Relaxed structures from a DFT study of an interstitial O2 molecule in amorphous InGaZnO4 (cooled at 3 K/ps)

They can include metastable forms and reference structures, such as a clean host or a free molecule. Learned potentials proposed many of the starting structures, and made any amorphous part.

A periodic cell (Ga24In24O98Zn24, net moment 2 μB), relaxed in r2SCAN:
170
Lattice="12.854 0 0 0 12.854 0 0 0 12.854" pbc="T T T"
In 3.406 4.025 0.009
O 0.253 7.839 0.151
O 12.7 2.479 0.412
In 6.112 11.709 0.49
O 10.62 9.731 0.627
O 1.961 12.81 0.678
O 5.059 2.883 0.78
Ga 11.92 4.107 0.803
O 9.912 12.751 0.827
Zn 1.379 6.186 0.886
In 11.593 11.509 0.917
Ga 11.603 8.31 1.133
Ga 1.724 8.9 1.063
O 7.895 10.678 1.054
In 3.706 1.053 1.243
O 10.269 6.981 1.165
O 7.809 2.604 1.284
In 5.482 6.002 1.34
O 7.403 6.819 1.333
O 0.386 10.203 1.338
Zn 9.622 1.74 1.383
O 2.506 2.805 1.534
Zn 8.555 4.458 1.544
O 10.41 3.616 1.739
O 3.423 5.352 1.769
O 2.945 10.169 1.781
O 0.158 5.1 1.874
In 7.093 8.823 1.88
O 5.575 0.365 1.997
In 0.811 1.799 2.119
O 4.917 7.912 2.133
O 12.614 12.831 2.334
O 1.759 7.51 2.356
O 5.805 10.475 2.524
In 1.522 11.542 2.508
In 6.105 2.614 2.626
Zn 8.953 10.975 2.66
Ga 4.292 9.536 2.79
O 6.08 4.736 2.857
O 2.433 0.474 3.081
Zn 3.422 6.878 3.082
O 11.805 8.242 3.073
Zn 3.088 3.985 3.196
O 8.734 8.966 3.199
O 10.202 1.357 3.318
O 8.733 5.282 3.347
O 10.8 11.193 3.324
In 10.01 6.969 3.374
Zn 6.078 12.155 3.58
O 4.277 2.549 3.75
In 0.403 6.212 3.696
Ga 11.451 0.078 3.76
In 10.925 3.606 3.835
O 12.765 2.537 3.853
O 7.952 12.091 3.989
Ga 7.068 5.671 4.089
Ga 11.727 9.776 4.11
O 11.41 5.56 4.229
O 0.636 10.519 4.31
Ga 3.56 1.017 4.412
O 6.885 2.012 4.429
O 6.665 7.455 4.516
O 3.719 9.391 4.534
O 1.816 4.623 4.616
In 8.721 1.323 4.753
O 3.995 6.268 4.756
O 4.533 12.335 4.769
Zn 8.202 8.485 5.042
Zn 1.858 9.12 5.069
O 1.319 7.323 5.204
Zn 1.119 2.86 5.357
O 9.884 7.631 5.382
O 12.088 0.192 5.474
O 9.994 2.932 5.582
O 6.859 4.864 5.718
In 4.925 7.912 5.718
Zn 8.332 11.436 5.731
O 2.445 1.441 5.8
Ga 2.51 6.002 5.904
Zn 6.354 3.01 5.95
O 11.413 10.075 5.952
Ga 3.971 11.126 6.042
In 0.204 11.442 6.337
O 9.107 0.142 6.366
Zn 11.323 1.646 6.488
O 5.255 9.913 6.538
O 8.407 9.76 6.559
O 2.216 10.566 6.564
Zn 10.415 6.619 6.853
O 4.984 2.502 7.134
O 0.15 2.621 7.122
O 3.53 7.158 7.199
Ga 3.535 1.463 7.287
Ga 6.984 5.749 7.289
Ga 10.184 9.655 7.312
O 1.569 5.354 7.421
O 6.325 7.53 7.44
O 0.007 7.825 7.356
O 11.32 5.07 7.489
O 3.93 12.461 7.507
O 7.682 2.711 7.588
In 9.552 3.854 7.633
O 8.711 5.812 7.839
O 12.846 8.975 7.764
Ga 0.083 4.36 7.853
In 6.728 9.654 7.908
Zn 8.526 0.93 7.975
O 10.358 1.968 8.092
O 10.182 8.085 8.298
O 6.929 11.784 8.32
O 0.54 11.994 8.396
O 5.815 4.974 8.485
O 10.227 11.089 8.454
O 2.585 2.246 8.617
Zn 1.918 6.959 8.587
In 2.326 10.788 8.779
In 6.053 2.908 8.921
In 4.849 6.797 8.902
Ga 5.25 12.248 8.869
In 0.733 1.402 8.955
O 2.082 8.774 9.27
Zn 8.613 7.242 9.353
Zn 2.674 4.014 9.521
Zn 8.541 11.424 9.513
O 5.119 1.062 9.606
O 0.581 3.925 9.644
O 4.275 10.863 9.614
O 7.634 9.433 9.722
O 3.161 5.889 9.775
O 8.767 0.659 9.879
O 9.794 3.803 9.851
O 11.875 0.985 10.038
Ga 10.162 1.959 9.966
Zn 11.255 7.862 9.965
In 11.591 11.53 10.004
O 0.162 6.844 10.085
O 6.933 6.844 10.292
O 2.023 0.49 10.534
O 4.762 8.235 10.493
O 12.049 9.556 10.462
Ga 3.687 1.27 10.785
O 6.695 3.328 10.836
O 9.857 6.822 10.917
O 3.496 3.067 11.044
Ga 0.342 5.232 10.95
Ga 6.568 8.616 11.056
In 0.956 8.672 11.055
Ga 9.959 4.966 11.198
Zn 6.652 5.185 11.198
Ga 3.905 9.791 11.226
O 2.141 10.624 11.181
O 9.674 11.394 11.174
Zn 3.5 6.743 11.531
Ga 9.125 0.168 11.927
O 10.077 1.803 11.888
Ga 1.533 12.199 11.902
O 12.51 12.175 11.949
Zn 11.999 1.283 12.016
O 11.669 4.818 11.961
O 1.822 5.331 12.093
O 5.511 10.066 12.148
O 4.572 0.495 12.249
O 4.942 5.585 12.242
O 7.33 0.174 12.259
O 2.766 8.4 12.328
O 7.943 8.512 12.331
In 6.481 2.021 12.386
Zn 9.064 10.076 12.432
O 8.552 5.106 12.454
Ga 8.814 6.953 12.838

A periodic cell (Ga24In24O98Zn24, net moment 2 μB), relaxed in HSE06:
170
Lattice="12.854 0 0 0 12.854 0 0 0 12.854" pbc="T T T"
In 3.403 4.029 0.029
O 0.232 7.864 0.155
O 12.696 2.461 0.427
In 6.123 11.703 0.473
O 10.63 9.763 0.631
O 1.985 12.787 0.675
O 5.059 2.877 0.79
Ga 11.921 4.087 0.807
O 9.921 12.753 0.819
Zn 1.324 6.207 0.866
In 11.605 11.526 0.916
Ga 11.589 8.335 1.147
Ga 1.713 8.899 1.069
O 7.877 10.665 1.063
In 3.71 1.049 1.231
O 10.251 7.017 1.17
O 7.804 2.601 1.283
O 7.364 6.874 1.303
O 0.388 10.217 1.34
Zn 9.611 1.728 1.403
In 5.472 6.015 1.357
O 2.509 2.785 1.527
Zn 8.568 4.448 1.546
O 10.418 3.605 1.756
O 3.441 5.331 1.79
O 2.925 10.15 1.816
O 0.158 5.083 1.87
In 7.087 8.833 1.924
O 5.564 0.337 1.967
In 0.819 1.793 2.123
O 4.894 7.899 2.153
O 1.743 7.492 2.345
O 12.618 12.832 2.337
O 5.793 10.452 2.523
In 1.523 11.545 2.5
In 6.109 2.627 2.622
Zn 8.95 10.978 2.671
O 6.104 4.744 2.845
Ga 4.283 9.522 2.804
O 2.425 0.468 3.077
Zn 3.404 6.864 3.09
O 11.783 8.27 3.077
Zn 3.106 3.967 3.201
O 8.726 8.982 3.213
O 10.204 1.348 3.33
O 8.726 5.326 3.321
O 10.797 11.205 3.344
In 10.032 6.968 3.378
Zn 6.067 12.14 3.556
O 4.291 2.519 3.733
In 0.429 6.165 3.698
Ga 11.459 0.079 3.764
In 10.947 3.594 3.839
O 12.777 2.533 3.851
O 7.936 12.1 3.989
Ga 7.073 5.684 4.087
Ga 11.726 9.793 4.117
O 11.426 5.549 4.194
O 0.636 10.526 4.313
Ga 3.56 0.999 4.401
O 6.916 2.057 4.416
O 6.658 7.46 4.522
O 3.724 9.368 4.545
O 1.826 4.613 4.617
In 8.725 1.333 4.75
O 3.991 6.267 4.77
O 4.521 12.314 4.75
Zn 8.209 8.478 5.047
Zn 1.859 9.117 5.05
O 1.331 7.31 5.179
Zn 1.13 2.851 5.366
O 9.874 7.599 5.374
O 12.089 0.19 5.479
O 10.004 2.934 5.573
O 6.873 4.88 5.714
In 4.922 7.901 5.726
Zn 8.317 11.454 5.731
O 2.477 1.455 5.796
Ga 2.511 6.005 5.912
Zn 6.364 3.026 5.952
O 11.428 10.079 5.966
Ga 3.979 11.125 6.047
In 0.215 11.45 6.325
O 9.082 0.162 6.361
Zn 11.331 1.665 6.487
O 5.252 9.903 6.541
O 8.413 9.774 6.553
O 2.221 10.576 6.562
Zn 10.384 6.618 6.877
O 5 2.513 7.142
O 0.161 2.619 7.136
O 3.545 7.147 7.212
Ga 3.555 1.474 7.29
Ga 6.988 5.748 7.291
O 12.783 7.745 7.295
Ga 10.183 9.673 7.318
O 1.564 5.36 7.419
O 6.325 7.525 7.44
O 11.32 5.056 7.479
O 3.961 12.478 7.477
O 7.69 2.736 7.602
In 9.561 3.862 7.657
O 0.022 8.874 7.676
Ga 0.086 4.359 7.861
O 8.707 5.809 7.855
In 6.733 9.65 7.889
Zn 8.539 0.96 7.973
O 10.362 1.983 8.094
O 10.184 8.102 8.292
O 6.912 11.762 8.339
O 0.565 11.991 8.373
O 5.82 4.971 8.48
O 10.229 11.098 8.463
O 2.582 2.233 8.618
Zn 1.956 6.948 8.608
In 2.311 10.758 8.765
In 0.75 1.362 8.943
In 6.063 2.915 8.923
In 4.868 6.79 8.911
Ga 5.236 12.251 8.863
O 2.075 8.772 9.28
Zn 8.601 7.257 9.37
Zn 2.659 4.007 9.547
Zn 8.535 11.43 9.509
O 5.103 1.07 9.588
O 0.582 3.953 9.649
O 4.24 10.878 9.597
O 7.626 9.401 9.691
O 3.191 5.882 9.785
O 8.774 0.661 9.872
O 9.803 3.8 9.869
O 11.887 0.97 10.017
Ga 10.171 1.955 9.965
Zn 11.257 7.87 9.963
In 11.573 11.528 10.021
O 0.164 6.856 10.107
O 6.909 6.831 10.296
O 12.065 9.569 10.439
O 2.018 0.501 10.549
O 4.761 8.242 10.49
Ga 3.682 1.285 10.779
O 6.664 3.319 10.846
O 9.863 6.817 10.901
Ga 0.34 5.244 10.96
Ga 6.566 8.614 11.044
O 3.473 3.07 11.07
In 0.953 8.682 11.056
Ga 9.962 4.975 11.206
Zn 6.634 5.178 11.222
Ga 3.899 9.797 11.206
O 2.141 10.622 11.181
O 9.662 11.399 11.174
Zn 3.503 6.747 11.538
Ga 9.127 0.173 11.925
O 10.095 1.789 11.874
Ga 1.538 12.194 11.899
O 12.516 12.177 11.949
Zn 12.01 1.282 12.002
O 11.671 4.814 11.973
O 1.821 5.334 12.102
O 5.504 10.091 12.12
O 4.579 0.525 12.235
O 7.337 0.185 12.269
O 4.934 5.585 12.272
O 2.745 8.402 12.328
O 7.966 8.517 12.278
In 6.46 2.012 12.39
Zn 9.065 10.083 12.45
O 8.56 5.127 12.466
Ga 8.8 6.971 12.848

A periodic cell (Ga24In24O98Zn24, charge -1, net moment 1 μB), relaxed in r2SCAN:
170
Lattice="12.854 0 0 0 12.854 0 0 0 12.854" pbc="T T T"
In 3.447 4.074 0.022
Ga 8.791 7.011 0.03
O 0.265 7.883 0.136
O 12.738 2.515 0.393
In 6.115 11.647 0.536
O 10.664 9.753 0.619
O 1.998 12.834 0.704
O 5.084 2.889 0.777
Ga 11.943 4.135 0.784
Zn 1.396 6.241 0.844
In 11.635 11.525 0.926
O 9.83 12.689 0.904
Ga 11.609 8.307 1.126
Ga 1.763 8.945 1.063
O 7.864 10.572 1.092
O 7.821 2.612 1.242
O 10.28 6.985 1.155
In 3.75 1.062 1.252
Zn 9.638 1.776 1.322
In 5.48 6.121 1.35
O 7.388 6.983 1.352
O 0.428 10.239 1.376
O 2.555 2.828 1.529
Zn 8.565 4.465 1.522
O 10.429 3.64 1.703
O 0.216 5.101 1.835
O 3.463 5.375 1.787
O 2.984 10.227 1.8
O 5.599 0.309 2.005
In 0.865 1.833 2.09
O 4.877 7.94 2.246
O 12.663 0.031 2.297
O 1.781 7.527 2.303
In 7.171 8.85 2.268
Zn 8.996 11.465 2.374
In 6.15 2.652 2.6
In 1.536 11.556 2.575
O 5.838 10.463 2.711
O 6.149 4.781 2.791
Ga 4.272 9.572 2.874
O 2.455 0.494 3.104
Zn 3.383 6.898 3.147
O 11.82 8.265 3.057
Zn 3.142 4.001 3.199
O 10.827 11.335 3.204
O 10.184 1.411 3.3
O 8.765 5.288 3.317
O 8.935 8.924 3.346
In 10.054 6.975 3.409
Ga 11.531 0.218 3.736
O 4.329 2.554 3.721
In 0.44 6.164 3.659
Zn 6.172 12.181 3.668
O 12.731 2.481 3.826
In 10.886 3.589 3.825
Ga 11.622 9.848 4.005
O 8.08 12.131 3.976
Ga 7.104 5.703 4.062
O 11.45 5.523 4.186
Ga 3.601 1.043 4.417
O 6.904 2.031 4.413
O 6.719 7.525 4.442
O 0.546 10.493 4.386
O 1.847 4.557 4.613
O 3.636 9.396 4.59
In 8.72 1.306 4.791
O 4.072 6.213 4.767
O 4.571 12.365 4.776
O 1.441 7.243 5.074
Zn 8.292 8.457 5.168
Zn 1.085 2.817 5.343
Zn 1.761 9.1 5.283
O 12.132 0.227 5.469
O 9.911 7.495 5.455
Zn 9.108 11.308 5.462
O 9.988 2.938 5.601
O 6.899 4.894 5.691
In 4.924 7.942 5.69
O 10.95 10.328 5.715
O 2.474 1.479 5.79
Zn 6.366 3.037 5.933
Ga 2.551 5.96 5.891
Ga 3.964 11.174 6.05
O 9.263 0.135 6.361
In 0.112 11.421 6.376
Zn 11.254 1.585 6.531
O 5.222 9.939 6.548
O 8.476 9.799 6.573
O 2.216 10.682 6.578
Zn 10.467 6.572 6.941
O 0.299 8.479 7.044
O 0.134 2.614 7.122
O 4.965 2.59 7.106
O 3.506 7.207 7.16
Ga 3.544 1.517 7.288
Ga 6.987 5.787 7.27
O 1.544 5.403 7.4
O 6.337 7.567 7.373
Ga 10.272 9.624 7.372
O 12.526 9.543 7.538
O 3.972 12.532 7.496
O 7.669 2.641 7.577
O 11.311 5.021 7.58
In 9.524 3.818 7.665
Ga 0.102 4.354 7.847
In 6.79 9.781 7.803
O 8.694 5.767 7.877
Zn 8.484 0.812 7.975
O 10.32 1.947 8.135
O 10.18 8.053 8.324
O 5.785 5.011 8.436
O 6.958 11.904 8.35
O 0.535 12.111 8.431
Zn 1.831 7.078 8.503
O 10.249 11.097 8.487
O 2.599 2.289 8.632
In 4.835 6.86 8.849
In 2.29 10.846 8.763
In 6.051 2.958 8.9
Ga 5.256 12.308 8.879
In 0.731 1.44 8.96
O 2.086 8.843 9.269
Zn 8.623 7.216 9.371
Zn 2.691 4.088 9.504
O 5.114 1.132 9.603
O 0.604 3.942 9.642
O 4.239 10.952 9.616
Zn 8.557 11.371 9.55
O 3.139 5.972 9.724
O 7.587 9.507 9.66
O 8.762 0.649 9.933
O 9.747 3.775 9.916
Zn 11.302 7.88 9.933
Ga 10.138 1.949 10.006
In 11.618 11.551 10.02
O 11.866 1.033 10.067
O 0.2 6.875 10.053
O 6.9 6.862 10.23
O 4.76 8.287 10.458
O 12.049 9.579 10.498
O 1.997 0.586 10.584
Ga 3.669 1.357 10.768
O 6.688 3.361 10.829
Ga 0.364 5.266 10.928
O 9.909 6.813 10.863
O 3.526 3.158 11.032
Ga 6.571 8.648 11.003
In 0.97 8.713 11.05
Ga 9.962 4.999 11.206
Zn 6.646 5.223 11.195
Ga 3.904 9.841 11.192
O 2.137 10.675 11.192
O 9.694 11.383 11.214
Zn 3.507 6.786 11.483
Ga 9.095 0.142 11.924
O 11.69 4.838 11.943
Ga 1.557 12.248 11.925
Zn 12.045 1.323 12.003
O 10.084 1.748 11.974
O 12.526 12.212 11.971
O 1.847 5.366 12.072
O 8.035 8.498 12.137
O 5.506 10.098 12.122
O 4.571 0.573 12.218
O 7.315 0.144 12.312
In 6.449 1.997 12.336
O 4.957 5.654 12.252
O 2.783 8.445 12.318
O 8.533 5.174 12.465
Zn 9.08 10.039 12.46

A periodic cell (Ga24In24O98Zn24, charge -1, net moment 1 μB), relaxed in HSE06:
170
Lattice="12.854 0 0 0 12.854 0 0 0 12.854" pbc="T T T"
In 3.441 4.074 0.047
Ga 8.769 7.026 0.047
O 0.242 7.903 0.14
O 12.73 2.492 0.41
In 6.121 11.657 0.49
O 10.664 9.784 0.624
O 2.026 12.806 0.702
O 5.085 2.879 0.795
Ga 11.944 4.112 0.786
Zn 1.334 6.257 0.828
In 11.645 11.539 0.926
O 9.837 12.693 0.893
Ga 11.593 8.334 1.137
Ga 1.756 8.937 1.076
O 7.838 10.58 1.093
In 3.757 1.054 1.246
O 7.816 2.618 1.247
O 10.262 7.019 1.155
Zn 9.632 1.773 1.327
O 7.348 7.027 1.329
In 5.465 6.125 1.369
O 0.432 10.249 1.37
O 2.556 2.8 1.523
Zn 8.58 4.466 1.522
O 10.435 3.632 1.716
O 0.219 5.072 1.834
O 3.476 5.345 1.811
O 2.969 10.2 1.84
O 5.578 0.252 1.971
In 0.87 1.827 2.097
O 4.837 7.915 2.249
O 12.669 0.03 2.297
O 1.76 7.504 2.296
In 7.174 8.858 2.285
Zn 8.995 11.481 2.361
In 6.157 2.681 2.606
In 1.541 11.557 2.558
O 6.159 4.794 2.794
O 5.839 10.409 2.754
Ga 4.267 9.542 2.893
O 2.44 0.485 3.107
O 11.793 8.298 3.055
Zn 3.161 3.976 3.21
Zn 3.364 6.88 3.159
O 10.825 11.348 3.208
O 10.193 1.406 3.304
O 8.755 5.332 3.293
In 10.066 6.983 3.41
O 8.925 8.922 3.351
Zn 6.163 12.147 3.64
Ga 11.537 0.215 3.735
O 4.341 2.514 3.7
In 0.466 6.092 3.669
O 12.741 2.477 3.827
In 10.905 3.578 3.827
Ga 11.616 9.865 4.01
O 8.073 12.147 3.962
O 11.455 5.513 4.148
Ga 7.109 5.718 4.067
Ga 3.6 1.017 4.409
O 6.936 2.078 4.404
O 0.542 10.502 4.388
O 6.702 7.527 4.452
O 1.853 4.537 4.615
O 3.631 9.341 4.599
In 8.723 1.308 4.775
O 4.063 6.2 4.788
O 4.562 12.339 4.759
O 1.439 7.214 5.057
Zn 8.29 8.448 5.168
Zn 1.753 9.088 5.25
Zn 1.096 2.8 5.353
O 9.886 7.456 5.444
Zn 9.095 11.317 5.45
O 12.129 0.222 5.471
O 9.994 2.937 5.588
O 6.912 4.912 5.694
In 4.915 7.925 5.702
O 10.938 10.329 5.716
O 2.508 1.489 5.79
Zn 6.386 3.053 5.943
Ga 2.55 5.959 5.903
Ga 3.977 11.185 6.07
O 9.238 0.146 6.346
In 0.138 11.436 6.361
Zn 11.262 1.607 6.523
O 8.463 9.808 6.567
O 5.211 9.928 6.553
O 2.228 10.7 6.577
Zn 10.46 6.58 6.953
O 0.287 8.531 6.98
O 0.146 2.605 7.138
O 4.983 2.608 7.119
O 3.514 7.192 7.178
Ga 3.566 1.534 7.293
Ga 6.993 5.791 7.276
O 1.542 5.393 7.4
O 6.33 7.562 7.378
Ga 10.25 9.649 7.366
O 12.562 9.571 7.509
O 4.011 12.558 7.472
O 7.681 2.664 7.593
O 11.318 5.01 7.553
In 9.535 3.828 7.678
In 6.782 9.784 7.791
Ga 0.105 4.347 7.856
O 8.697 5.767 7.886
Zn 8.511 0.84 7.969
O 10.326 1.963 8.132
O 10.197 8.075 8.305
O 5.801 5.012 8.445
O 6.939 11.883 8.373
O 0.558 12.107 8.416
Zn 1.856 7.052 8.533
O 10.248 11.101 8.496
O 2.596 2.277 8.636
In 2.272 10.816 8.751
In 6.066 2.963 8.906
In 4.845 6.85 8.855
Ga 5.245 12.314 8.88
In 0.748 1.405 8.953
O 2.071 8.84 9.277
Zn 8.624 7.22 9.377
Zn 2.679 4.079 9.535
Zn 8.545 11.369 9.546
O 5.099 1.142 9.592
O 0.603 3.963 9.649
O 7.579 9.487 9.634
O 4.206 10.964 9.595
O 3.163 5.963 9.738
O 8.778 0.655 9.922
O 9.765 3.777 9.927
Zn 11.312 7.891 9.921
O 11.877 1.02 10.049
Ga 10.152 1.952 10.001
In 11.6 11.547 10.033
O 0.209 6.884 10.072
O 6.891 6.857 10.236
O 4.759 8.289 10.454
O 12.061 9.592 10.495
O 1.994 0.598 10.603
Ga 3.666 1.369 10.77
O 6.666 3.357 10.84
O 9.927 6.808 10.83
Ga 0.363 5.275 10.939
Ga 6.573 8.644 10.987
O 3.507 3.159 11.064
In 0.967 8.722 11.057
Ga 9.971 5.012 11.209
Zn 6.628 5.223 11.211
Ga 3.898 9.842 11.169
O 2.139 10.673 11.191
O 9.679 11.388 11.21
Zn 3.509 6.786 11.497
Ga 9.099 0.152 11.911
Ga 1.562 12.242 11.924
Zn 12.053 1.318 11.99
O 10.098 1.742 11.961
O 11.694 4.836 11.955
O 12.531 12.211 11.972
O 1.845 5.368 12.083
O 8.053 8.501 12.103
O 5.5 10.12 12.091
O 4.579 0.595 12.211
O 7.324 0.17 12.307
In 6.438 2.005 12.348
O 4.95 5.651 12.281
O 2.762 8.445 12.318
O 8.545 5.196 12.469
Zn 9.075 10.049 12.475

A periodic cell (Ga24In24O98Zn24, charge -2), relaxed in r2SCAN:
170
Lattice="12.854 0 0 0 12.854 0 0 0 12.854" pbc="T T T"
In 3.437 3.888 0.043
O 0.231 7.806 0.035
In 6.136 11.861 0.386
O 12.656 2.4 0.457
O 10.649 9.761 0.475
O 10.235 0.114 0.594
O 1.85 0.04 0.705
O 5.19 2.755 0.721
Ga 11.962 4.065 0.794
Zn 1.428 6.134 0.789
Ga 11.486 8.224 0.889
O 10.095 6.99 1.008
Ga 1.75 8.909 0.988
In 11.663 11.457 0.953
O 7.919 10.896 1.058
O 7.294 6.796 1.223
In 3.733 0.872 1.316
O 0.465 10.203 1.29
In 5.428 5.944 1.364
Zn 9.763 1.76 1.496
O 7.955 2.651 1.526
O 2.576 2.662 1.558
Zn 8.68 4.549 1.69
In 7.084 8.859 1.687
O 0.184 5.105 1.827
O 3.398 5.24 1.798
O 2.964 10.146 1.819
O 10.504 3.627 1.854
O 5.628 0.288 2.088
In 0.857 1.601 2.064
O 1.785 7.478 2.181
O 4.859 7.83 2.224
O 12.664 12.671 2.462
O 5.853 10.355 2.593
In 6.09 2.558 2.66
Zn 8.899 10.935 2.715
O 11.763 8.21 2.82
In 1.457 11.294 2.784
O 6.025 4.703 2.933
Ga 4.291 9.485 2.853
O 2.502 0.225 3.132
Zn 3.323 6.801 3.112
O 8.659 8.909 3.121
Zn 3.09 3.862 3.224
In 9.897 7.007 3.173
O 10.788 11.048 3.206
O 10.267 1.197 3.343
In 0.172 6.512 3.393
O 8.607 5.4 3.462
Zn 6.177 12.013 3.642
O 4.282 2.388 3.738
O 0.041 2.474 3.803
Ga 11.449 12.733 3.838
In 11.139 3.599 3.898
O 8.051 12.015 4.13
O 11.336 5.632 4.151
Ga 6.924 5.66 4.238
Ga 11.443 9.542 4.236
Ga 3.615 0.858 4.443
O 6.937 2.048 4.462
O 0.422 10.242 4.484
O 3.632 9.439 4.589
In 8.75 1.297 4.723
O 6.762 7.458 4.746
O 2.015 4.337 4.756
O 4.036 6.215 4.755
O 1.347 7.144 4.89
O 4.655 12.251 4.87
Zn 8.346 8.527 5.048
O 10.358 8.029 5.096
Zn 1.195 2.68 5.385
O 12.161 0.163 5.503
O 10.023 2.954 5.519
Zn 1.759 8.909 5.528
In 4.883 7.922 5.661
O 2.497 1.261 5.831
Ga 2.423 5.882 5.763
O 10.865 10.515 5.82
Zn 8.967 11.339 5.752
O 6.564 4.903 5.882
Zn 6.366 2.996 5.99
Ga 3.937 11.019 6.044
O 9.253 0.233 6.397
In 0.042 11.3 6.449
Zn 11.297 1.62 6.47
Zn 11.138 6.965 6.585
O 8.46 9.666 6.627
O 2.176 10.585 6.629
O 5.197 9.837 6.654
O 3.092 7.496 6.862
O 0.022 8.279 6.899
O 0.154 2.585 7.1
O 5.096 2.256 7.178
Ga 3.548 1.362 7.332
O 11.357 5.191 7.304
O 1.429 5.466 7.329
Ga 10.393 9.628 7.447
Ga 6.617 5.7 7.545
O 7.709 2.852 7.585
In 9.539 4.109 7.606
O 5.885 7.442 7.625
O 12.466 9.499 7.65
O 3.906 12.367 7.601
Ga 0.06 4.328 7.771
Zn 8.639 1.16 7.894
In 6.791 9.534 7.888
O 10.403 2.198 8.05
O 8.38 5.851 7.968
Zn 1.183 7.227 8.21
O 10.257 7.955 8.196
O 10.264 11.127 8.51
O 6.907 11.596 8.49
O 0.508 12.072 8.497
O 2.598 2.301 8.559
In 4.015 7.428 8.721
O 5.579 4.856 8.816
In 2.28 10.852 8.81
Ga 5.233 12.134 8.932
In 0.753 1.468 9.039
In 6.086 2.762 8.967
O 2.166 8.717 9.206
Zn 8.59 7.183 9.389
Zn 8.604 11.665 9.394
Zn 2.804 4.024 9.495
O 0.575 3.901 9.562
O 5.169 0.939 9.71
O 3.038 5.916 9.725
O 7.667 9.021 9.655
O 4.232 10.769 9.668
O 8.781 0.821 9.792
O 9.94 3.982 9.784
Ga 10.221 2.132 9.916
Zn 11.217 7.869 9.915
O 0.125 6.84 9.984
In 11.648 11.532 10.036
O 11.846 1.082 10.094
O 2.087 0.462 10.529
O 4.783 8.185 10.543
O 12.022 9.53 10.508
Zn 6.097 5.217 10.743
O 6.81 3.412 10.773
Ga 3.781 1.152 10.92
Ga 0.384 5.214 10.857
O 9.876 6.813 10.93
O 7.205 6.734 11
In 0.959 8.655 10.997
O 3.549 2.965 11.055
Ga 6.583 8.548 11.116
O 9.591 11.516 11.116
O 2.109 10.598 11.203
Ga 10.017 4.958 11.28
Ga 3.924 9.78 11.299
Zn 3.439 6.647 11.496
Ga 9.128 0.322 11.838
O 9.939 2.043 11.816
O 12.526 12.149 11.926
Ga 1.547 12.211 11.93
O 11.765 4.802 11.956
O 1.834 5.222 12.04
Zn 11.807 1.213 12.118
O 5.552 10.056 12.183
O 4.392 0.081 12.33
O 7.369 0.443 12.309
O 4.808 5.486 12.265
O 2.777 8.376 12.285
Zn 9.053 10.213 12.412
In 6.996 2.471 12.509
O 7.928 8.678 12.462
O 8.734 4.918 12.608
Ga 8.53 6.843 12.574
